Relaxed crystal structures

Tl3BSe2S (P21/m), relaxed in r2SCAN+rVV10:
{"group": "P2_1/m", "cell": {"a": 5.501, "b": 9.989, "c": 6.789, "beta": 97.19}, "sites": [["Tl", "2e", 0.1947, 0.25, 0.0266], ["Tl", "4f", 0.2657, 0.5548, 0.6668], ["B", "2e", 0.598, 0.25, 0.7334], ["Se", "4f", 0.2446, 0.5814, 0.1695], ["S", "2e", 0.3187, 0.25, 0.5657]]}

AgBSe2 (I-42d), relaxed in r2SCAN+rVV10:
{"group": "I-42d", "cell": {"a": 5.771, "c": 9.05}, "sites": [["Ag", "4a", 0, 0, 0], ["B", "4b", 0, 0, 0.5], ["Se", "8d", 0.3294, 0.25, 0.125]]}

AgBSe2 (Cc), relaxed in r2SCAN+rVV10:
{"group": "Cc", "cell": {"a": 8.993, "b": 8.162, "c": 5.968, "beta": 136.85}, "sites": [["Ag", "4a", 0.984, 0.9023, 0.975], ["B", "4a", 0.4991, 0.877, 0.0047], ["Se", "4a", 0.1737, 0.8251, 0.5774], ["Se", "4a", 0.5707, 0.9049, 0.4202]]}
